Relaxed structures from a DFT study of Ti on Pt's site at the 1/2⟨110⟩ 60° dislocation in Pt (Fm-3m)

They can include metastable forms and reference structures, such as a clean host or a free molecule. Learned potentials proposed many of the starting structures, and made any amorphous part.

The defect in the dipole's cell (Pt629Ti), relaxed in PBEsol with the first 423 atoms held:
630
Lattice="42.2779 0 -0.6929 1.1936 27.1104 0.6847 0 0 8.3149" pbc="T T T"
Pt 19.886 1.14 -0.294
Pt 26.504 3.087 -0.287
Pt 40.86 10.074 -0.264
Pt 42.398 12.442 -0.335
Pt 14.929 1.365 -0.198
Pt 28.166 5.28 -0.194
Pt 23.306 5.441 -0.23
Pt 25.012 7.633 -0.173
Pt 39.349 7.726 -0.17
Pt 31.406 2.979 -0.138
Pt 41.211 3.319 -0.053
Pt 33.006 5.25 -0.098
Pt 37.839 5.403 -0.083
Pt 29.799 7.508 -0.136
Pt 34.577 7.553 -0.115
Pt 39.685 1.034 0.012
Pt 36.293 3.096 -0.031
Pt 6.497 8.136 0.16
Pt 19.104 19.406 0.208
Pt 3.283 10.302 0.276
Pt 1.832 7.935 0.397
Pt 19.376 26.111 0.375
Pt 3.902 3.552 0.641
Pt 0.425 5.613 0.55
Pt 2.385 1.282 0.67
Pt 5.384 5.79 0.67
Pt 7.409 1.505 0.841
Pt 42.799 23.824 0.782
Pt 39.347 25.862 0.753
Pt 22.359 1.022 1.047
Pt 17.409 1.259 1.143
Pt 24.053 3.176 1.091
Pt 40.049 12.33 1.115
Pt 41.607 14.702 1.062
Pt 12.444 1.446 1.191
Pt 28.954 3.017 1.151
Pt 19.124 3.394 1.151
Pt 9.064 3.68 1.159
Pt 30.59 5.237 1.244
Pt 25.738 5.352 1.16
Pt 20.866 5.542 1.173
Pt 15.929 5.752 1.247
Pt 27.405 7.556 1.227
Pt 22.625 7.728 1.214
Pt 41.734 7.829 1.162
Pt 38.498 9.97 1.181
Pt 33.849 3.011 1.324
Pt 14.135 3.605 1.255
Pt 35.419 5.313 1.308
Pt 40.266 5.507 1.277
Pt 10.762 5.854 1.346
Pt 32.19 7.507 1.269
Pt 36.963 7.631 1.253
Pt 17.899 7.949 1.26
Pt 13.284 8.148 1.343
Pt 19.616 10.17 1.302
Pt 37.2 0.908 1.405
Pt 42.171 1.156 1.377
Pt 38.747 3.204 1.353
Pt 8.763 8.133 1.436
Pt 14.958 10.408 1.369
Pt 21.236 12.392 1.36
Pt 16.558 12.638 1.411
Pt 2.049 26.11 1.411
Pt 7.009 26.345 1.436
Pt 10.299 10.499 1.458
Pt 11.866 12.784 1.473
Pt 18.149 14.861 1.467
Pt 13.451 15.044 1.499
Pt 8.742 15.061 1.545
Pt 15.062 17.283 1.539
Pt 10.327 17.362 1.539
Pt 7.154 19.589 1.536
Pt 3.893 21.74 1.505
Pt 8.726 21.892 1.52
Pt 5.439 24.047 1.453
Pt 5.625 10.413 1.583
Pt 7.17 12.741 1.56
Pt 4.032 14.919 1.631
Pt 5.595 17.263 1.58
Pt 2.381 19.417 1.591
Pt 16.719 19.502 1.596
Pt 11.931 19.631 1.558
Pt 13.566 21.857 1.617
Pt 10.327 24.161 1.561
Pt 4.186 8.041 1.68
Pt 0.937 10.184 1.742
Pt 2.468 12.557 1.679
Pt 0.869 17.07 1.684
Pt 18.426 21.693 1.653
Pt 20.14 23.853 1.695
Pt 15.229 24.049 1.711
Pt 21.849 25.993 1.715
Pt 11.971 26.372 1.709
Pt 16.908 26.219 1.792
Pt 2.878 5.714 1.933
Pt 1.406 3.435 2.005
Pt 4.893 1.414 2.082
Pt 41.839 25.987 2.124
Pt 6.46 3.672 2.175
Pt 42.273 19.314 2.337
Pt 42.398 12.442 2.437
Pt 19.886 1.14 2.478
Pt 9.943 1.492 2.474
Pt 26.504 3.087 2.484
Pt 21.594 3.28 2.498
Pt 23.306 5.441 2.541
Pt 40.859 10.074 2.507
Pt 14.929 1.365 2.573
Pt 31.406 2.979 2.634
Pt 16.637 3.508 2.587
Pt 28.166 5.28 2.577
Pt 18.411 5.65 2.59
Pt 8.079 5.824 2.644
Pt 29.799 7.508 2.636
Pt 25.012 7.633 2.599
Pt 39.349 7.726 2.602
Pt 20.252 7.835 2.617
Pt 36.293 3.096 2.741
Pt 41.211 3.319 2.719
Pt 11.615 3.668 2.662
Pt 33.006 5.25 2.674
Pt 37.839 5.403 2.688
Pt 13.394 5.828 2.683
Pt 34.577 7.553 2.657
Pt 15.576 8.061 2.684
Pt 21.955 10.049 2.667
Pt 17.285 10.295 2.717
Pt 39.685 1.034 2.783
Pt 11.017 8.177 2.773
Pt 12.629 10.482 2.798
Pt 18.898 12.518 2.77
Pt 14.214 12.732 2.826
Pt 2.986 23.939 2.84
Pt 4.534 26.236 2.789
Pt 6.497 8.136 2.932
Pt 7.97 10.47 2.898
Pt 9.519 12.784 2.899
Pt 15.803 14.967 2.87
Pt 11.096 15.078 2.904
Pt 17.423 17.193 2.923
Pt 7.96 17.331 2.938
Pt 12.695 17.344 2.923
Pt 4.767 19.512 2.939
Pt 9.541 19.634 2.925
Pt 1.466 21.637 2.916
Pt 6.312 21.83 2.886
Pt 11.142 21.902 2.95
Pt 7.883 24.131 2.87
Pt 9.486 26.403 2.935
Pt 3.283 10.302 3.048
Pt 4.817 12.664 3.001
Pt 6.387 15.004 2.968
Pt 3.231 17.173 3.01
Pt 19.104 19.406 2.98
Pt 14.325 19.58 2.967
Pt 15.994 21.783 3.035
Pt 12.779 24.121 3.044
Pt 1.679 14.814 3.077
Pt 17.681 23.958 3.103
Pt 19.376 26.111 3.147
Pt 1.832 7.935 3.169
Pt 14.443 26.308 3.173
Pt 0.425 5.613 3.322
Pt 2.385 1.282 3.441
Pt 3.902 3.552 3.412
Pt 5.385 5.79 3.442
Pt 39.347 25.862 3.524
Pt 7.409 1.505 3.613
Pt 42.799 23.824 3.553
Pt 22.359 1.022 3.818
Pt 41.607 14.702 3.833
Pt 17.409 1.259 3.915
Pt 28.954 3.017 3.923
Pt 24.053 3.176 3.863
Pt 19.124 3.394 3.923
Pt 9.064 3.68 3.931
Pt 25.738 5.352 3.931
Pt 20.866 5.543 3.944
Pt 41.734 7.829 3.933
Pt 40.049 12.33 3.886
Pt 12.444 1.446 3.963
Pt 14.135 3.605 4.027
Pt 30.59 5.237 4.016
Pt 40.266 5.507 4.048
Pt 15.929 5.752 4.018
Pt 32.19 7.507 4.04
Pt 27.405 7.556 3.998
Pt 36.963 7.631 4.025
Pt 22.625 7.728 3.986
Pt 17.9 7.949 4.032
Pt 38.498 9.97 3.953
Pt 42.171 1.156 4.149
Pt 33.849 3.011 4.096
Pt 38.747 3.204 4.125
Pt 35.419 5.313 4.079
Pt 10.763 5.854 4.118
Pt 13.284 8.148 4.114
Pt 19.616 10.17 4.074
Pt 14.958 10.408 4.14
Pt 21.236 12.392 4.132
Pt 37.2 0.908 4.177
Pt 8.763 8.133 4.208
Pt 10.299 10.499 4.23
Pt 16.558 12.638 4.183
Pt 11.866 12.784 4.245
Pt 18.149 14.861 4.239
Pt 5.439 24.047 4.225
Pt 2.049 26.11 4.182
Pt 7.009 26.345 4.208
Pt 7.17 12.741 4.331
Pt 13.451 15.044 4.271
Pt 8.742 15.061 4.316
Pt 15.062 17.283 4.311
Pt 10.327 17.362 4.311
Pt 7.153 19.589 4.308
Pt 11.931 19.631 4.33
Pt 3.893 21.74 4.277
Pt 8.726 21.892 4.292
Pt 10.327 24.161 4.332
Pt 5.625 10.413 4.355
Pt 2.468 12.557 4.45
Pt 4.032 14.919 4.403
Pt 5.595 17.263 4.352
Pt 2.381 19.417 4.362
Pt 16.719 19.502 4.367
Pt 18.426 21.693 4.425
Pt 13.566 21.857 4.389
Pt 4.186 8.041 4.452
Pt 0.937 10.184 4.514
Pt 0.869 17.07 4.456
Pt 20.14 23.853 4.467
Pt 15.229 24.049 4.482
Pt 21.849 25.992 4.487
Pt 11.971 26.372 4.48
Pt 16.908 26.219 4.564
Pt 2.878 5.714 4.705
Pt 1.406 3.435 4.777
Pt 4.894 1.414 4.854
Pt 6.46 3.672 4.947
Pt 41.839 25.987 4.895
Pt 42.273 19.314 5.109
Pt 19.886 1.14 5.25
Pt 9.943 1.492 5.246
Pt 42.398 12.442 5.208
Pt 14.929 1.365 5.345
Pt 26.504 3.087 5.256
Pt 21.594 3.28 5.27
Pt 28.166 5.28 5.349
Pt 23.306 5.441 5.313
Pt 40.859 10.074 5.279
Pt 31.406 2.979 5.406
Pt 16.638 3.508 5.359
Pt 11.615 3.668 5.433
Pt 33.006 5.25 5.445
Pt 18.412 5.65 5.362
Pt 8.079 5.824 5.416
Pt 29.799 7.508 5.408
Pt 25.012 7.633 5.37
Pt 34.577 7.553 5.428
Pt 39.349 7.726 5.373
Pt 20.252 7.835 5.389
Pt 21.955 10.049 5.439
Pt 36.293 3.096 5.513
Pt 41.211 3.319 5.491
Pt 37.839 5.403 5.46
Pt 13.394 5.828 5.455
Pt 15.576 8.061 5.456
Pt 11.017 8.177 5.545
Pt 17.285 10.295 5.489
Pt 18.898 12.518 5.542
Pt 39.685 1.034 5.555
Pt 12.629 10.482 5.569
Pt 14.214 12.732 5.597
Pt 15.803 14.967 5.641
Pt 2.986 23.939 5.612
Pt 7.883 24.131 5.642
Pt 4.534 26.236 5.56
Pt 6.497 8.136 5.703
Pt 7.97 10.47 5.67
Pt 9.519 12.784 5.67
Pt 6.387 15.004 5.739
Pt 11.096 15.078 5.675
Pt 17.423 17.193 5.695
Pt 7.96 17.331 5.71
Pt 12.695 17.344 5.695
Pt 4.767 19.512 5.711
Pt 9.541 19.634 5.697
Pt 14.325 19.58 5.739
Pt 1.465 21.637 5.688
Pt 6.312 21.83 5.658
Pt 11.142 21.902 5.722
Pt 9.486 26.403 5.706
Pt 3.283 10.302 5.819
Pt 4.817 12.664 5.772
Pt 1.679 14.814 5.848
Pt 3.231 17.173 5.782
Pt 19.104 19.406 5.751
Pt 15.994 21.783 5.807
Pt 12.779 24.121 5.815
Pt 1.832 7.935 5.94
Pt 17.68 23.958 5.875
Pt 19.376 26.111 5.919
Pt 14.443 26.308 5.944
Pt 0.425 5.613 6.093
Pt 2.385 1.282 6.213
Pt 3.902 3.552 6.184
Pt 5.385 5.79 6.213
Pt 42.799 23.824 6.325
Pt 39.347 25.862 6.296
Pt 7.409 1.505 6.384
Pt 22.359 1.022 6.59
Pt 24.053 3.176 6.634
Pt 41.607 14.702 6.605
Pt 17.409 1.259 6.687
Pt 12.444 1.446 6.735
Pt 28.954 3.017 6.695
Pt 19.124 3.394 6.695
Pt 9.064 3.68 6.702
Pt 25.738 5.352 6.703
Pt 20.866 5.543 6.716
Pt 41.734 7.829 6.705
Pt 38.498 9.97 6.725
Pt 40.049 12.33 6.658
Pt 14.135 3.605 6.798
Pt 30.59 5.237 6.788
Pt 40.266 5.507 6.82
Pt 15.929 5.752 6.79
Pt 32.19 7.507 6.812
Pt 27.405 7.556 6.77
Pt 36.963 7.631 6.797
Pt 22.625 7.728 6.758
Pt 17.9 7.949 6.803
Pt 19.616 10.17 6.846
Pt 37.2 0.908 6.948
Pt 42.171 1.156 6.921
Pt 33.849 3.011 6.867
Pt 38.747 3.204 6.897
Pt 35.419 5.313 6.851
Pt 10.762 5.854 6.889
Pt 13.284 8.148 6.886
Pt 14.958 10.408 6.912
Pt 21.236 12.392 6.904
Pt 8.763 8.133 6.98
Pt 10.299 10.499 7.002
Pt 16.558 12.638 6.954
Pt 11.866 12.784 7.017
Pt 18.149 14.861 7.011
Pt 13.451 15.044 7.042
Pt 3.893 21.74 7.048
Pt 5.439 24.047 6.996
Pt 2.049 26.11 6.954
Pt 7.009 26.345 6.979
Pt 5.625 10.413 7.126
Pt 7.17 12.741 7.103
Pt 8.742 15.061 7.088
Pt 5.595 17.263 7.123
Pt 15.062 17.283 7.083
Pt 10.327 17.362 7.083
Pt 2.381 19.417 7.134
Pt 16.719 19.502 7.139
Pt 7.153 19.589 7.08
Pt 11.931 19.631 7.101
Pt 8.726 21.892 7.063
Pt 10.327 24.161 7.104
Pt 4.186 8.041 7.224
Pt 2.468 12.557 7.222
Pt 4.032 14.919 7.174
Pt 0.869 17.07 7.227
Pt 18.426 21.693 7.196
Pt 13.566 21.857 7.16
Pt 20.14 23.853 7.239
Pt 0.937 10.184 7.286
Pt 15.229 24.049 7.254
Pt 21.849 25.992 7.259
Pt 16.908 26.219 7.336
Pt 11.971 26.372 7.252
Pt 1.406 3.435 7.549
Pt 2.878 5.714 7.477
Pt 4.893 1.414 7.625
Pt 6.46 3.672 7.718
Pt 41.839 25.987 7.667
Pt 42.273 19.314 7.88
Pt 9.943 1.492 8.018
Pt 21.594 3.28 8.042
Pt 16.637 3.508 8.131
Pt 18.411 5.65 8.134
Pt 11.615 3.668 8.205
Pt 8.079 5.824 8.187
Pt 13.393 5.828 8.227
Pt 20.252 7.835 8.16
Pt 15.576 8.061 8.227
Pt 21.955 10.049 8.211
Pt 11.017 8.177 8.317
Pt 17.285 10.295 8.261
Pt 12.629 10.482 8.341
Pt 18.898 12.518 8.314
Pt 4.533 26.236 8.332
Pt 7.97 10.47 8.442
Pt 14.214 12.732 8.369
Pt 9.519 12.784 8.442
Pt 15.803 14.967 8.413
Pt 11.096 15.078 8.447
Pt 6.312 21.83 8.429
Pt 2.986 23.939 8.384
Pt 7.883 24.131 8.414
Pt 4.817 12.664 8.544
Pt 6.387 15.004 8.511
Pt 17.423 17.193 8.467
Pt 7.96 17.331 8.482
Pt 12.695 17.344 8.467
Pt 4.767 19.512 8.483
Pt 9.541 19.634 8.468
Pt 14.325 19.58 8.511
Pt 1.465 21.637 8.46
Pt 11.142 21.902 8.493
Pt 9.485 26.403 8.478
Pt 1.679 14.814 8.62
Pt 3.231 17.173 8.554
Pt 15.994 21.783 8.578
Pt 17.68 23.958 8.647
Pt 12.779 24.121 8.587
Pt 14.443 26.308 8.716
Pt 24.828 0.912 -0.367
Pt 29.763 0.765 -0.279
Pt 39.257 14.588 -0.259
Pt 36.134 9.882 -0.16
Pt 37.695 12.227 -0.211
Pt 26.67 9.85 -0.117
Pt 31.403 9.785 -0.119
Pt 28.282 12.1 -0.078
Pt 32.985 12.092 -0.125
Pt 29.865 14.388 -0.053
Pt 34.553 14.41 -0.136
Pt 31.419 16.707 -0.052
Pt 34.727 0.803 -0.012
Pt 23.578 12.268 -0.045
Pt 25.17 14.489 0.009
Pt 32.902 19.022 -0.044
Pt 20.49 14.738 0.06
Pt 26.762 16.721 0.051
Pt 22.105 16.961 0.118
Pt 28.423 18.974 0.056
Pt 31.092 21.246 0.059
Pt 23.812 19.185 0.162
Pt 25.84 21.377 0.168
Pt 20.871 21.595 0.249
Pt 27.63 23.515 0.157
Pt 29.3 25.684 0.241
Pt 32.702 23.476 0.285
Pt 22.619 23.74 0.268
Pt 24.332 25.871 0.276
Pt 34.338 25.652 0.589
Pt 36.343 21.348 0.754
Pt 37.831 23.59 0.779
Pt 41.307 21.53 0.869
Pt 27.291 0.824 1.028
Pt 39.895 19.208 1.012
Pt 38.442 16.843 1.139
Pt 35.339 12.14 1.225
Pt 36.905 14.483 1.193
Pt 32.244 0.739 1.263
Pt 29.037 9.798 1.27
Pt 33.769 9.809 1.252
Pt 24.306 9.939 1.271
Pt 30.634 12.07 1.288
Pt 25.928 12.164 1.322
Pt 32.209 14.355 1.3
Pt 33.743 16.679 1.292
Pt 35.217 19.003 1.254
Pt 27.515 14.402 1.367
Pt 22.829 14.611 1.421
Pt 29.088 16.655 1.399
Pt 30.671 18.954 1.374
Pt 24.432 16.833 1.474
Pt 19.769 17.081 1.525
Pt 26.112 19.067 1.522
Pt 28.366 21.289 1.492
Pt 30.125 23.456 1.54
Pt 21.464 19.299 1.576
Pt 33.662 21.309 1.588
Pt 23.323 21.486 1.603
Pt 25.108 23.619 1.598
Pt 26.812 25.76 1.621
Pt 31.788 25.643 1.734
Pt 35.269 23.472 2.023
Pt 36.838 25.73 2.111
Pt 40.326 23.709 2.186
Pt 38.855 21.43 2.254
Pt 24.827 0.911 2.405
Pt 40.79 16.96 2.446
Pt 29.759 0.763 2.493
Pt 39.258 14.588 2.513
Pt 37.548 19.1 2.49
Pt 36.133 9.88 2.612
Pt 32.989 12.065 2.65
Pt 37.695 12.226 2.561
Pt 34.552 14.402 2.635
Pt 36.093 16.732 2.607
Pt 31.401 9.777 2.654
Pt 26.669 9.852 2.654
Pt 28.281 12.095 2.695
Pt 23.579 12.269 2.726
Pt 29.865 14.359 2.722
Pt 31.418 16.649 2.738
Pt 34.721 0.797 2.758
Pt 25.168 14.491 2.781
Pt 20.49 14.737 2.832
Pt 26.757 16.722 2.825
Pt 28.424 18.976 2.84
Pt 32.915 19.005 2.762
Pt 30.978 21.254 2.831
Pt 22.103 16.956 2.89
Pt 23.79 19.182 2.936
Pt 25.803 21.379 2.944
Pt 27.607 23.512 2.933
Pt 20.865 21.594 3.022
Pt 22.614 23.739 3.041
Pt 29.287 25.685 3.017
Pt 24.33 25.869 3.048
Pt 32.658 23.447 3.06
Pt 34.315 25.636 3.356
Pt 36.359 21.345 3.524
Pt 37.832 23.592 3.549
Pt 41.307 21.53 3.64
Pt 27.29 0.823 3.801
Pt 39.894 19.208 3.785
Pt 38.441 16.842 3.911
Pt 32.244 0.739 4.033
Pt 29.037 9.797 4.043
Pt 33.769 9.809 4.029
Pt 24.306 9.939 4.042
Pt 35.34 12.141 3.998
Pt 36.906 14.483 3.963
Pt 35.219 19.001 4.006
Pt 30.634 12.069 4.062
Pt 25.928 12.164 4.095
Pt 27.516 14.404 4.139
Pt 32.209 14.359 4.065
Pt 33.743 16.684 4.072
Pt 22.829 14.612 4.194
Pt 29.089 16.66 4.167
Pt 24.433 16.835 4.249
Pt 30.661 18.964 4.228
Pt 19.769 17.082 4.297
Pt 26.117 19.067 4.269
Pt 28.369 21.286 4.276
Pt 33.714 21.311 4.346
Pt 30.118 23.447 4.32
Pt 21.466 19.301 4.351
Pt 23.327 21.487 4.379
Pt 25.109 23.617 4.376
Pt 26.811 25.759 4.396
Pt 31.786 25.64 4.503
Pt 35.291 23.483 4.791
Pt 36.846 25.735 4.88
Pt 38.858 21.427 5.026
Pt 40.328 23.708 4.958
Pt 24.828 0.912 5.177
Pt 40.79 16.959 5.217
Pt 29.761 0.765 5.263
Pt 37.695 12.227 5.333
Pt 39.257 14.588 5.285
Pt 37.535 19.102 5.264
Pt 31.403 9.784 5.427
Pt 26.67 9.851 5.425
Pt 36.134 9.882 5.385
Pt 32.985 12.091 5.423
Pt 34.552 14.411 5.405
Pt 36.097 16.737 5.376
Pt 34.729 0.804 5.529
Pt 28.282 12.101 5.467
Pt 23.577 12.268 5.496
Pt 29.865 14.384 5.496
Pt 31.415 16.701 5.53
Pt 25.17 14.49 5.553
Pt 20.49 14.739 5.603
Pt 26.766 16.723 5.599
Pt 28.429 18.979 5.638
Pt 32.899 19.027 5.563
Pt 31.137 21.249 5.593
Pt 22.106 16.962 5.662
Pt 23.814 19.187 5.708
Pt 25.848 21.378 5.721
Pt 27.629 23.513 5.711
Pt 20.872 21.596 5.795
Pt 32.712 23.476 5.831
Pt 22.62 23.74 5.814
Pt 29.3 25.68 5.789
Pt 24.333 25.871 5.82
Pt 34.341 25.655 6.128
Pt 36.361 21.348 6.296
Pt 37.84 23.592 6.321
Pt 41.307 21.53 6.412
Pt 27.293 0.825 6.572
Pt 39.893 19.208 6.557
Pt 36.905 14.485 6.735
Pt 38.441 16.845 6.683
Pt 32.251 0.744 6.806
Pt 29.037 9.8 6.814
Pt 33.768 9.817 6.798
Pt 24.305 9.937 6.814
Pt 30.633 12.083 6.833
Pt 35.339 12.145 6.769
Pt 32.204 14.393 6.841
Pt 33.759 16.689 6.838
Pt 35.209 19.009 6.785
Pt 25.922 12.153 6.866
Pt 27.511 14.395 6.91
Pt 29.106 16.705 6.944
Pt 22.829 14.612 6.965
Pt 24.435 16.834 7.018
Ti 30.645 18.999 6.952
Pt 28.482 21.303 7.041
Pt 19.77 17.082 7.068
Pt 26.129 19.066 7.053
Pt 21.47 19.302 7.121
Pt 33.707 21.326 7.129
Pt 23.343 21.489 7.147
Pt 30.178 23.459 7.087
Pt 25.121 23.621 7.145
Pt 26.819 25.762 7.166
Pt 31.804 25.654 7.276
Pt 35.298 23.486 7.564
Pt 40.328 23.708 7.731
Pt 36.851 25.736 7.654
Pt 38.855 21.428 7.8
Pt 40.79 16.959 7.989
Pt 37.532 19.106 8.035
Pt 36.098 16.738 8.152
